Relaxed structures from a DFT study of an adatom of Hf on free-standing monolayer 2H-MoS2

They can include metastable forms and reference structures, such as a clean host or a free molecule. Learned potentials proposed many of the starting structures, and made any amorphous part.

A slab (HfMo36S72, charge +1, net moment 3 μB), relaxed in r2SCAN+rVV10:
109
Lattice="19.0338 0 0 -9.5169 16.4837 0 0 0 19" pbc="T T F"
S 0.002 1.827 7.138
S 3.174 1.831 7.112
S 6.342 1.832 7.096
S 9.518 1.831 7.086
S 12.693 1.833 7.094
S 15.863 1.832 7.11
S -1.587 4.572 7.108
S 1.588 4.571 7.109
S 4.759 4.575 7.096
S 7.931 4.577 7.084
S 11.104 4.578 7.084
S 14.276 4.576 7.094
S -3.173 7.324 7.091
S 0 7.317 7.096
S 3.173 7.322 7.091
S 6.345 7.325 7.086
S 9.517 7.325 7.084
S 12.688 7.326 7.086
S -4.762 10.075 7.092
S -1.588 10.073 7.089
S 1.588 10.072 7.089
S 4.761 10.074 7.091
S 7.933 10.074 7.095
S 11.1 10.074 7.096
S -6.351 12.822 7.109
S -3.18 12.825 7.097
S 0 12.822 7.089
S 3.18 12.825 7.095
S 6.352 12.822 7.108
S 9.518 12.819 7.112
S -7.933 15.569 7.139
S -4.764 15.572 7.11
S -1.589 15.57 7.092
S 1.589 15.569 7.09
S 4.765 15.572 7.107
S 7.935 15.569 7.138
Mo 9.518 0.001 8.645
Mo 7.934 2.749 8.644
Mo 11.102 2.749 8.643
Mo 6.348 5.495 8.644
Mo 9.517 5.493 8.639
Mo 12.686 5.495 8.643
Mo -1.587 8.241 8.647
Mo 1.587 8.241 8.647
Mo 4.76 8.24 8.645
Mo 7.931 8.237 8.644
Mo 11.102 8.238 8.644
Mo 14.273 8.241 8.645
Mo -3.174 10.988 8.648
Mo 0 10.989 8.644
Mo 3.173 10.988 8.647
Mo -1.586 13.737 8.648
Mo 1.587 13.737 8.647
Mo 0.001 -0.001 8.689
Mo 3.185 0.015 8.68
Mo 6.35 0.003 8.655
Mo 12.685 0.003 8.653
Mo 15.85 0.015 8.677
Mo 1.606 2.75 8.679
Mo 4.767 2.751 8.662
Mo 14.269 2.752 8.659
Mo 17.43 2.751 8.678
Mo 0 5.492 8.662
Mo 3.178 5.497 8.655
Mo 15.856 5.498 8.654
Mo 6.345 10.983 8.654
Mo 9.517 10.98 8.661
Mo 12.688 10.982 8.655
Mo -4.761 13.737 8.664
Mo 4.761 13.738 8.661
Mo 7.937 13.718 8.678
Mo 11.097 13.718 8.679
S 3.196 1.845 10.238
S 6.36 1.837 10.21
S 9.519 1.834 10.2
S 12.677 1.836 10.208
S 15.839 1.845 10.235
S -1.597 4.598 10.22
S 1.596 4.597 10.221
S 4.771 4.588 10.21
S 7.936 4.58 10.199
S 11.1 4.58 10.198
S 14.264 4.588 10.208
S -3.176 7.332 10.205
S 0 7.332 10.207
S 3.176 7.332 10.205
S 6.347 7.324 10.201
S 9.517 7.32 10.199
S 12.687 7.324 10.2
S -4.755 10.067 10.205
S -1.585 10.074 10.202
S 1.585 10.074 10.201
S 4.755 10.067 10.204
S 7.928 10.058 10.21
S 11.105 10.057 10.21
S -6.333 12.801 10.222
S -3.166 12.817 10.208
S 0.001 12.819 10.202
S 3.168 12.818 10.206
S 6.334 12.802 10.221
S 9.517 12.794 10.237
S -4.736 15.567 10.222
S -1.578 15.568 10.205
S 1.581 15.568 10.204
S 4.738 15.568 10.22
S 0 1.859 10.262
S -7.907 15.554 10.26
S 7.907 15.554 10.259
Hf 9.515 16.481 11.916

A slab (HfMo36S72, charge +1, net moment 1 μB), relaxed in r2SCAN+rVV10:
109
Lattice="19.0338 0 0 -9.5169 16.4837 0 0 0 19" pbc="T T F"
S 6.316 1.84 7.342
S 9.496 1.838 7.318
S 12.671 1.84 7.328
S 7.905 4.592 7.331
S 11.086 4.592 7.316
S 14.28 4.59 7.343
S 9.495 7.345 7.339
S 12.688 7.338 7.321
S -4.754 10.075 7.338
S -3.171 12.818 7.34
S -1.597 15.564 7.325
S 1.581 15.559 7.347
S 3.137 1.838 7.415
S 15.887 1.863 7.432
S -1.563 4.544 7.425
S 1.577 4.548 7.427
S 4.736 4.583 7.374
S -3.155 7.314 7.353
S 0.014 7.309 7.387
S 3.174 7.324 7.392
S 6.329 7.341 7.372
S -1.569 10.065 7.353
S 1.609 10.071 7.388
S 4.779 10.096 7.425
S 7.907 10.099 7.411
S 11.093 10.088 7.356
S -6.363 12.832 7.38
S 0.021 12.814 7.356
S 3.216 12.819 7.428
S 4.746 15.53 7.435
S -4.777 15.57 7.36
S -0.011 1.76 7.54
S 6.401 12.865 7.538
S 9.477 12.857 7.499
S -7.984 15.585 7.502
S 7.913 15.578 7.693
Mo 6.349 0.001 8.894
Mo 9.496 0.007 8.88
Mo 12.645 0.041 8.906
Mo 4.758 2.752 8.932
Mo 7.918 2.755 8.882
Mo 11.077 2.762 8.878
Mo 14.216 2.768 8.903
Mo -3.176 5.497 8.927
Mo 6.338 5.498 8.914
Mo 9.503 5.501 8.88
Mo 12.672 5.51 8.877
Mo -4.757 8.239 8.889
Mo -1.583 8.241 8.919
Mo 1.588 8.241 8.945
Mo 7.925 8.239 8.929
Mo 11.104 8.237 8.89
Mo -6.331 10.98 8.911
Mo -3.164 10.985 8.896
Mo 0.004 10.988 8.92
Mo -4.744 13.73 8.913
Mo -1.582 13.737 8.892
Mo 1.584 13.739 8.931
Mo 3.207 0.004 8.965
Mo 15.726 0.081 9.01
Mo 1.591 2.744 9.023
Mo -1.577 2.762 9.036
Mo 0.005 5.5 8.97
Mo 3.172 5.495 8.953
Mo 4.758 8.241 8.952
Mo 3.171 10.983 8.971
Mo 6.35 10.985 9.02
Mo 9.532 10.955 8.96
Mo -7.892 13.713 9.008
Mo 4.754 13.721 9.039
Mo 7.979 13.709 9.18
Mo -9.474 16.454 9.183
S 9.496 1.842 10.433
S 7.934 4.577 10.448
S 11.084 4.593 10.431
S 12.687 7.325 10.441
S -1.586 15.57 10.445
S 3.221 1.836 10.531
S 6.362 1.83 10.457
S 12.628 1.869 10.464
S -1.597 4.638 10.532
S 1.6 4.607 10.538
S 4.775 4.581 10.49
S 14.228 4.611 10.453
S -3.185 7.338 10.466
S -0.007 7.347 10.502
S 3.172 7.326 10.507
S 6.351 7.31 10.489
S 9.527 7.311 10.453
S 4.742 10.047 10.537
S 7.952 10.027 10.527
S 11.143 10.028 10.475
S -4.742 10.059 10.453
S -1.592 10.076 10.468
S 1.565 10.069 10.502
S -6.276 12.78 10.502
S -3.152 12.813 10.454
S -0.016 12.826 10.469
S 3.118 12.8 10.534
S -4.7 15.556 10.478
S 1.538 15.594 10.456
S 0.019 1.875 10.634
S 15.795 1.968 10.589
S 9.633 12.679 10.581
S 6.319 12.777 10.632
S -7.754 15.536 10.584
S 4.618 15.56 10.594
S 8.573 15.188 11.148
Hf 6.649 16.32 11.684

A slab (HfMo36S72, charge +1, net moment 1 μB), relaxed in r2SCAN+rVV10:
109
Lattice="19.0338 0 0 -9.5169 16.4837 0 0 0 19" pbc="T T F"
S 0.002 1.827 7.146
S 3.172 1.831 7.118
S 6.342 1.832 7.099
S 9.518 1.832 7.089
S 12.694 1.833 7.098
S 15.865 1.832 7.116
S -1.586 4.572 7.114
S 1.588 4.572 7.115
S 4.758 4.575 7.1
S 7.931 4.578 7.088
S 11.104 4.579 7.087
S 14.277 4.577 7.099
S -3.173 7.324 7.096
S 0 7.318 7.101
S 3.173 7.322 7.096
S 6.345 7.325 7.091
S 9.517 7.326 7.089
S 12.688 7.327 7.091
S -4.763 10.075 7.097
S -1.588 10.073 7.093
S 1.588 10.072 7.093
S 4.762 10.074 7.096
S 7.934 10.075 7.102
S 11.1 10.075 7.102
S -6.353 12.823 7.116
S -3.181 12.825 7.101
S 0 12.822 7.092
S 3.181 12.825 7.1
S 6.354 12.823 7.115
S 9.517 12.82 7.12
S -7.934 15.568 7.146
S -4.764 15.572 7.114
S -1.589 15.57 7.095
S 1.59 15.57 7.093
S 4.766 15.572 7.112
S 7.936 15.568 7.146
Mo 9.518 0.002 8.647
Mo 7.934 2.749 8.647
Mo 11.102 2.749 8.646
Mo 6.348 5.495 8.648
Mo 9.518 5.493 8.643
Mo 12.686 5.495 8.648
Mo 4.76 8.24 8.65
Mo 7.932 8.237 8.649
Mo 11.102 8.238 8.649
Mo 14.273 8.241 8.65
Mo 0 10.99 8.648
Mo 1.587 13.738 8.65
Mo 0.001 0 8.695
Mo 3.186 0.013 8.685
Mo 6.35 0.003 8.659
Mo 12.686 0.003 8.657
Mo 15.849 0.013 8.683
Mo 1.605 2.753 8.686
Mo 4.766 2.751 8.665
Mo 14.27 2.752 8.663
Mo 17.432 2.753 8.685
Mo 0.001 5.493 8.668
Mo 3.178 5.497 8.66
Mo 15.857 5.498 8.659
Mo -1.587 8.242 8.652
Mo 1.587 8.242 8.652
Mo -3.174 10.989 8.652
Mo 3.173 10.989 8.651
Mo 6.345 10.983 8.661
Mo 9.516 10.979 8.668
Mo 12.688 10.983 8.661
Mo -4.761 13.738 8.668
Mo -1.586 13.738 8.651
Mo 4.762 13.738 8.667
Mo 7.938 13.718 8.688
Mo 11.097 13.717 8.689
S 3.198 1.845 10.242
S 6.36 1.837 10.213
S 9.519 1.834 10.203
S 12.677 1.836 10.211
S 15.839 1.845 10.24
S -1.597 4.6 10.228
S 1.597 4.6 10.229
S 4.771 4.588 10.214
S 7.936 4.58 10.202
S 11.1 4.58 10.202
S 14.264 4.588 10.213
S -3.176 7.333 10.21
S 0 7.334 10.212
S 3.176 7.332 10.21
S 6.347 7.323 10.205
S 9.517 7.319 10.203
S 12.687 7.324 10.205
S -4.755 10.067 10.21
S -1.585 10.075 10.206
S 1.585 10.075 10.206
S 4.754 10.067 10.21
S 7.927 10.057 10.216
S 11.105 10.056 10.216
S -6.332 12.801 10.229
S -3.166 12.818 10.212
S 0.001 12.82 10.205
S 3.167 12.818 10.211
S 6.332 12.801 10.228
S 9.517 12.791 10.246
S -4.735 15.567 10.227
S -1.578 15.568 10.208
S 1.58 15.568 10.207
S 4.737 15.568 10.225
S 0 1.861 10.274
S -7.907 15.555 10.27
S 7.907 15.556 10.27
Hf 0.001 0.005 11.913

A slab (HfMo36S72, charge +2, net moment 2 μB), relaxed in HSE06:
109
Lattice="18.902 0 0 -9.451 16.3696 0 0 0 19" pbc="T T F"
S 6.297 1.817 7.297
S 9.455 1.817 7.297
S 4.721 4.545 7.297
S 7.876 4.546 7.278
S 11.031 4.545 7.297
S -3.147 7.254 7.328
S -0.004 7.254 7.328
S 3.146 7.274 7.297
S 6.3 7.277 7.278
S 9.452 7.277 7.278
S 12.605 7.274 7.297
S -4.727 10.004 7.301
S -1.575 9.997 7.305
S 1.576 10.004 7.301
S 4.726 10.009 7.297
S 7.876 10.01 7.297
S 11.026 10.009 7.297
S -6.318 12.747 7.328
S -3.157 12.737 7.305
S 0.007 12.737 7.305
S 3.168 12.747 7.328
S -4.746 15.469 7.328
S -1.575 15.463 7.301
S 1.596 15.469 7.328
S 3.138 1.817 7.35
S 12.614 1.817 7.351
S -1.575 4.498 7.416
S 1.567 4.539 7.35
S 14.185 4.538 7.351
S 6.305 12.745 7.35
S 9.447 12.744 7.351
S -7.919 15.486 7.416
S 4.769 15.486 7.416
S -0.018 1.81 7.484
S 15.77 1.809 7.484
S 7.876 15.481 7.483
Mo 7.876 2.732 8.836
Mo 6.305 5.46 8.831
Mo 9.446 5.46 8.831
Mo 4.728 8.184 8.836
Mo 7.876 8.18 8.831
Mo 11.023 8.184 8.836
Mo -3.151 10.914 8.85
Mo 0.001 10.914 8.85
Mo -1.575 13.643 8.85
Mo 3.161 0.004 8.913
Mo 6.304 0.003 8.855
Mo 9.448 0.003 8.855
Mo 12.591 0.004 8.913
Mo 4.743 2.735 8.862
Mo 11.009 2.735 8.862
Mo 1.626 2.758 8.936
Mo 14.127 2.758 8.936
Mo 0.008 5.465 8.913
Mo 3.164 5.469 8.862
Mo 12.587 5.469 8.862
Mo 15.743 5.465 8.913
Mo -1.575 8.187 8.867
Mo 1.579 8.188 8.855
Mo 14.173 8.188 8.855
Mo 3.151 10.91 8.855
Mo 6.297 10.896 8.862
Mo 9.454 10.896 8.862
Mo 12.601 10.91 8.855
Mo -4.725 13.642 8.867
Mo 1.575 13.642 8.867
Mo 4.723 13.631 8.913
Mo 7.876 13.584 8.936
Mo 11.029 13.631 8.913
Mo 0.002 0 9.034
Mo 15.75 -0.001 9.034
Mo -1.575 2.732 9.034
S 6.323 1.825 10.399
S 9.428 1.825 10.399
S 4.754 4.564 10.399
S 7.876 4.554 10.38
S 10.998 4.564 10.399
S -3.16 7.309 10.426
S 0.01 7.309 10.425
S 3.167 7.293 10.399
S 6.306 7.273 10.38
S 9.446 7.273 10.38
S 12.585 7.293 10.399
S -4.724 10.005 10.401
S -1.575 10.014 10.402
S 1.574 10.005 10.4
S 4.719 9.982 10.399
S 7.876 9.972 10.399
S 11.033 9.982 10.399
S -6.277 12.708 10.426
S -3.142 12.728 10.402
S -0.008 12.728 10.402
S 3.127 12.708 10.425
S -4.692 15.453 10.426
S -1.575 15.46 10.401
S 1.542 15.453 10.426
S 3.229 1.832 10.452
S 12.523 1.832 10.452
S -1.575 4.622 10.494
S 1.625 4.61 10.452
S 14.127 4.61 10.452
S 6.272 12.658 10.452
S 9.48 12.659 10.452
S -7.812 15.424 10.494
S 4.662 15.424 10.494
S 0.177 1.921 10.622
S 15.576 1.922 10.622
S 7.876 15.258 10.62
Hf 17.327 0.91 11.722

A slab (HfMo36S72, charge +2, net moment 2 μB), relaxed in HSE06:
109
Lattice="18.902 0 0 -9.451 16.3696 0 0 0 19" pbc="T T F"
S 6.299 1.822 7.149
S 9.452 1.822 7.137
S 12.604 1.822 7.148
S 4.729 4.543 7.148
S 7.877 4.547 7.136
S 11.026 4.547 7.136
S 14.175 4.543 7.148
S -3.153 7.272 7.139
S 0 7.267 7.143
S 3.154 7.272 7.139
S 6.304 7.273 7.137
S 9.452 7.274 7.136
S 12.599 7.273 7.137
S -4.729 10.003 7.14
S -1.577 10.002 7.135
S 1.578 10.002 7.135
S 4.73 10.002 7.139
S 7.881 10.003 7.148
S 11.023 10.003 7.149
S -3.157 12.736 7.144
S 0 12.734 7.135
S 3.158 12.736 7.143
S -1.576 15.463 7.14
S 1.577 15.464 7.139
S 0.001 1.825 7.189
S 3.155 1.82 7.167
S 15.749 1.82 7.166
S -1.579 4.542 7.16
S 1.58 4.541 7.16
S -6.307 12.73 7.161
S 6.308 12.73 7.16
S 9.452 12.727 7.167
S -7.869 15.456 7.19
S -4.727 15.466 7.161
S 4.728 15.466 7.16
S 7.871 15.456 7.189
Mo 0.001 0 8.717
Mo 3.168 0.014 8.729
Mo 6.309 0.003 8.699
Mo 9.452 0.003 8.687
Mo 12.594 0.003 8.698
Mo 15.735 0.014 8.728
Mo 1.597 2.736 8.728
Mo 4.734 2.732 8.71
Mo 7.88 2.731 8.689
Mo 11.023 2.731 8.689
Mo 14.169 2.733 8.71
Mo 17.307 2.736 8.728
Mo 0.001 5.455 8.703
Mo 3.158 5.461 8.698
Mo 6.306 5.457 8.689
Mo 9.452 5.456 8.685
Mo 12.597 5.457 8.689
Mo 15.745 5.461 8.698
Mo -1.576 8.184 8.687
Mo 1.577 8.184 8.686
Mo 4.729 8.183 8.686
Mo 7.878 8.18 8.689
Mo 11.025 8.18 8.69
Mo 14.175 8.183 8.687
Mo -3.151 10.911 8.687
Mo 0.001 10.913 8.682
Mo 3.152 10.911 8.686
Mo 6.3 10.904 8.698
Mo 9.452 10.903 8.71
Mo 12.603 10.904 8.699
Mo -4.726 13.641 8.705
Mo -1.574 13.642 8.687
Mo 1.575 13.642 8.687
Mo 4.727 13.641 8.703
Mo 7.88 13.619 8.728
Mo 11.023 13.619 8.729
S 6.32 1.823 10.248
S 9.452 1.821 10.237
S 12.584 1.823 10.247
S 7.882 4.55 10.237
S 11.022 4.55 10.237
S 4.739 4.561 10.247
S 14.164 4.56 10.247
S -3.153 7.284 10.239
S 0.001 7.285 10.239
S 3.155 7.285 10.238
S 6.303 7.274 10.237
S 9.451 7.269 10.237
S 12.6 7.274 10.237
S -4.718 9.995 10.24
S -1.572 10.004 10.233
S 1.574 10.004 10.232
S 4.72 9.995 10.238
S 7.871 9.985 10.247
S 11.032 9.985 10.248
S -3.141 12.727 10.241
S 0.001 12.729 10.233
S 3.143 12.727 10.239
S -1.564 15.458 10.24
S 1.566 15.458 10.239
S 0.001 1.85 10.276
S 3.175 1.833 10.273
S 15.728 1.833 10.272
S -1.588 4.575 10.256
S 1.589 4.575 10.256
S -6.283 12.706 10.257
S 6.284 12.706 10.256
S 9.451 12.703 10.273
S -7.849 15.445 10.277
S 7.849 15.444 10.277
S -4.694 15.458 10.257
S 4.695 15.457 10.256
Hf 0 0.001 11.865

A slab (HfMo36S72, charge +2), relaxed in HSE06:
109
Lattice="18.902 0 0 -9.451 16.3696 0 0 0 19" pbc="T T F"
S 6.299 1.814 7.293
S 9.458 1.818 7.291
S 12.622 1.828 7.349
S 4.724 4.546 7.289
S 7.881 4.547 7.276
S 11.035 4.545 7.302
S -3.148 7.247 7.334
S -0.007 7.246 7.333
S 3.146 7.276 7.292
S 6.304 7.279 7.276
S 9.456 7.278 7.283
S 12.606 7.27 7.307
S -4.731 10 7.309
S -1.581 9.989 7.307
S 1.571 9.997 7.297
S 4.728 10.009 7.291
S 7.879 10.012 7.302
S 11.024 10.01 7.307
S -6.324 12.747 7.334
S -3.166 12.733 7.308
S -0.002 12.73 7.297
S 3.162 12.739 7.313
S 6.319 12.744 7.349
S -4.755 15.468 7.333
S -1.582 15.459 7.297
S 1.588 15.466 7.313
S 3.14 1.81 7.352
S -1.567 4.484 7.427
S 1.563 4.542 7.352
S 14.184 4.53 7.359
S 9.441 12.746 7.359
S -7.926 15.498 7.427
S 4.751 15.475 7.372
S -0.02 1.807 7.493
S 15.766 1.822 7.467
S 7.886 15.469 7.466
Mo 9.445 0.001 8.846
Mo 7.879 2.731 8.832
Mo 6.308 5.46 8.826
Mo 9.448 5.459 8.833
Mo 4.73 8.186 8.832
Mo 7.877 8.181 8.833
Mo 11.023 8.182 8.845
Mo -0.002 10.91 8.846
Mo 3.149 10.907 8.846
Mo -1.578 13.64 8.846
Mo 3.16 0.008 8.923
Mo 6.302 0.001 8.854
Mo 4.748 2.738 8.855
Mo 11.01 2.731 8.862
Mo 1.632 2.761 8.935
Mo 14.134 2.75 8.949
Mo 0.012 5.46 8.923
Mo 3.17 5.471 8.855
Mo 12.589 5.463 8.872
Mo 15.74 5.454 8.915
Mo -1.576 8.18 8.872
Mo 1.577 8.185 8.854
Mo 14.173 8.183 8.863
Mo -3.154 10.911 8.854
Mo 6.296 10.897 8.862
Mo 9.451 10.898 8.872
Mo 12.598 10.91 8.863
Mo -4.73 13.642 8.872
Mo 1.57 13.638 8.852
Mo 4.719 13.633 8.895
Mo 7.874 13.592 8.949
Mo 11.019 13.632 8.915
Mo 3.14 16.367 8.895
Mo 18.864 0.009 9.029
Mo 17.318 2.691 9.03
Mo 6.261 16.345 8.995
S 6.326 1.826 10.394
S 9.428 1.819 10.394
S 12.525 1.818 10.446
S 4.758 4.566 10.393
S 7.875 4.551 10.378
S 10.996 4.557 10.404
S -3.159 7.299 10.431
S 0.011 7.306 10.431
S 3.17 7.293 10.394
S 6.305 7.272 10.378
S 9.444 7.271 10.385
S 12.585 7.289 10.408
S -4.725 10.004 10.408
S -1.575 10.012 10.404
S 1.573 10.005 10.396
S 4.715 9.983 10.395
S 7.87 9.972 10.404
S 11.031 9.982 10.408
S -6.284 12.712 10.431
S -3.143 12.728 10.404
S -0.007 12.727 10.395
S 3.124 12.708 10.41
S 6.262 12.665 10.446
S 1.542 15.449 10.41
S -4.693 15.453 10.431
S -1.574 15.457 10.396
S 3.245 1.839 10.451
S -1.585 4.591 10.491
S 1.64 4.618 10.451
S 14.13 4.6 10.461
S 9.474 12.665 10.461
S -7.843 15.43 10.491
S 4.649 15.415 10.476
S 15.61 1.828 10.585
S 7.814 15.331 10.584
S 0.321 2.006 10.756
Hf 17.485 0.999 11.724

A slab (HfMo36S72, charge +2), relaxed in HSE06:
109
Lattice="18.902 0 0 -9.451 16.3696 0 0 0 19" pbc="T T F"
S 6.297 1.815 7.295
S 9.456 1.815 7.294
S 12.615 1.815 7.347
S 4.721 4.544 7.296
S 7.876 4.545 7.276
S 11.032 4.543 7.295
S 14.186 4.538 7.347
S -3.147 7.252 7.328
S -0.004 7.251 7.328
S 3.147 7.272 7.297
S 6.3 7.276 7.278
S 9.452 7.276 7.278
S 12.606 7.272 7.296
S -4.727 10.002 7.301
S -1.576 9.993 7.305
S 1.576 10.001 7.301
S 4.726 10.008 7.297
S 7.876 10.009 7.298
S 11.026 10.008 7.297
S -6.319 12.745 7.328
S -3.159 12.734 7.304
S 0.006 12.733 7.303
S 3.168 12.744 7.328
S -4.748 15.467 7.327
S -1.576 15.46 7.299
S 1.595 15.466 7.326
S 3.139 1.816 7.351
S -1.575 4.493 7.417
S 1.568 4.536 7.352
S 6.308 12.744 7.352
S 9.447 12.743 7.351
S -7.922 15.485 7.416
S 4.767 15.482 7.413
S -0.014 1.81 7.481
S 15.771 1.804 7.482
S 7.874 15.48 7.484
Mo 7.877 2.73 8.834
Mo 6.306 5.458 8.829
Mo 9.447 5.458 8.829
Mo 4.729 8.183 8.836
Mo 7.876 8.178 8.83
Mo 11.023 8.182 8.836
Mo -3.151 10.911 8.849
Mo 0 10.911 8.849
Mo -1.576 13.64 8.848
Mo 3.161 0.003 8.912
Mo 6.303 0.001 8.853
Mo 9.447 0.001 8.852
Mo 12.591 0 8.911
Mo 4.745 2.734 8.861
Mo 11.01 2.732 8.859
Mo 1.628 2.757 8.939
Mo 14.127 2.756 8.93
Mo 0.008 5.462 8.914
Mo 3.166 5.468 8.862
Mo 12.588 5.466 8.86
Mo 15.742 5.462 8.912
Mo -1.575 8.183 8.867
Mo 1.579 8.185 8.855
Mo 14.173 8.185 8.854
Mo 3.151 10.907 8.855
Mo 6.297 10.895 8.863
Mo 9.454 10.894 8.863
Mo 12.601 10.908 8.855
Mo -4.726 13.64 8.866
Mo 1.573 13.639 8.865
Mo 4.722 13.631 8.913
Mo 7.876 13.584 8.938
Mo 11.026 13.628 8.912
Mo -0.003 0.005 9.029
Mo -1.572 2.723 9.031
Mo 6.288 16.361 9.038
S 6.325 1.823 10.397
S 9.43 1.823 10.396
S 12.526 1.83 10.449
S 4.756 4.563 10.399
S 7.877 4.552 10.378
S 10.999 4.561 10.396
S -3.161 7.306 10.425
S 0.009 7.306 10.426
S 3.167 7.292 10.399
S 6.307 7.271 10.38
S 9.446 7.27 10.379
S 12.585 7.29 10.398
S -4.724 10.003 10.401
S -1.576 10.011 10.402
S 1.573 10.003 10.4
S 4.719 9.98 10.399
S 7.876 9.97 10.4
S 11.033 9.98 10.399
S -6.278 12.707 10.426
S -3.143 12.726 10.401
S -0.009 12.726 10.401
S 3.125 12.705 10.425
S -4.693 15.451 10.425
S -1.576 15.457 10.399
S 1.54 15.451 10.423
S 3.234 1.829 10.452
S -1.577 4.614 10.493
S 1.627 4.611 10.453
S 14.126 4.604 10.451
S 6.272 12.658 10.453
S 9.479 12.657 10.453
S -7.819 15.425 10.491
S 4.653 15.418 10.497
S 0.196 1.933 10.631
S 15.579 1.896 10.618
S 7.855 15.265 10.624
Hf 17.369 0.926 11.724

A slab (HfMo36S72, charge +1, net moment 3 μB), relaxed in HSE06:
109
Lattice="18.902 0 0 -9.451 16.3696 0 0 0 19" pbc="T T F"
S -0.001 1.812 7.132
S 3.152 1.82 7.104
S 6.299 1.821 7.092
S 9.451 1.82 7.085
S 12.602 1.821 7.093
S 15.749 1.82 7.105
S -1.577 4.541 7.103
S 1.577 4.541 7.102
S 4.727 4.545 7.092
S 7.876 4.547 7.084
S 11.026 4.547 7.084
S 14.175 4.545 7.093
S -3.151 7.273 7.088
S 0 7.268 7.093
S 3.151 7.273 7.088
S 6.302 7.275 7.085
S 9.451 7.275 7.084
S 12.6 7.274 7.086
S -4.728 10.003 7.088
S -1.576 10.003 7.087
S 1.576 10.003 7.087
S 4.727 10.004 7.088
S 7.878 10.003 7.092
S 11.024 10.003 7.092
S -6.307 12.733 7.102
S -3.156 12.735 7.092
S 0 12.733 7.087
S 3.156 12.735 7.093
S 6.306 12.733 7.103
S 9.451 12.729 7.105
S -7.882 15.463 7.132
S -4.73 15.464 7.102
S -1.576 15.461 7.088
S 1.576 15.462 7.088
S 4.73 15.464 7.103
S 7.882 15.463 7.132
Mo 6.306 0.002 8.641
Mo 9.451 0.001 8.635
Mo 12.596 0.002 8.643
Mo 4.732 2.732 8.648
Mo 7.878 2.73 8.635
Mo 11.024 2.73 8.636
Mo 14.17 2.732 8.649
Mo 0 5.454 8.649
Mo 3.155 5.459 8.642
Mo 6.304 5.457 8.635
Mo 9.451 5.456 8.633
Mo 12.598 5.457 8.636
Mo 15.746 5.459 8.642
Mo -1.576 8.184 8.637
Mo 1.576 8.184 8.636
Mo 4.727 8.184 8.635
Mo 7.877 8.181 8.635
Mo 11.025 8.181 8.636
Mo 14.175 8.184 8.635
Mo -3.151 10.912 8.636
Mo 0 10.913 8.634
Mo 3.151 10.912 8.637
Mo 6.3 10.907 8.642
Mo 9.451 10.905 8.649
Mo 12.601 10.907 8.642
Mo -4.728 13.642 8.648
Mo -1.575 13.642 8.636
Mo 1.575 13.642 8.637
Mo 4.727 13.642 8.649
Mo 0 -0.001 8.681
Mo 3.161 0.016 8.662
Mo 15.74 0.016 8.663
Mo 1.594 2.73 8.662
Mo 17.307 2.73 8.663
Mo 7.884 13.623 8.663
Mo 11.018 13.623 8.662
S 0 1.848 10.237
S 3.172 1.831 10.214
S 6.313 1.823 10.19
S 9.451 1.82 10.184
S 12.588 1.823 10.191
S 15.73 1.831 10.215
S 7.879 4.549 10.183
S 11.022 4.549 10.183
S -1.586 4.564 10.198
S 1.586 4.564 10.198
S 4.735 4.556 10.19
S 14.166 4.556 10.191
S -3.153 7.281 10.186
S 0 7.28 10.187
S 3.153 7.28 10.186
S 6.302 7.274 10.183
S 9.451 7.271 10.183
S 12.599 7.274 10.184
S -4.722 9.998 10.186
S -1.574 10.004 10.183
S 1.574 10.004 10.183
S 4.722 9.998 10.186
S 7.873 9.99 10.19
S 11.029 9.99 10.19
S -6.291 12.714 10.198
S -3.146 12.729 10.187
S 0 12.731 10.183
S 3.145 12.729 10.188
S 6.291 12.714 10.199
S 9.451 12.707 10.214
S -7.85 15.445 10.236
S 7.85 15.445 10.237
S -4.705 15.46 10.198
S -1.569 15.46 10.186
S 1.569 15.46 10.186
S 4.705 15.46 10.199
Hf 0.001 0 11.916
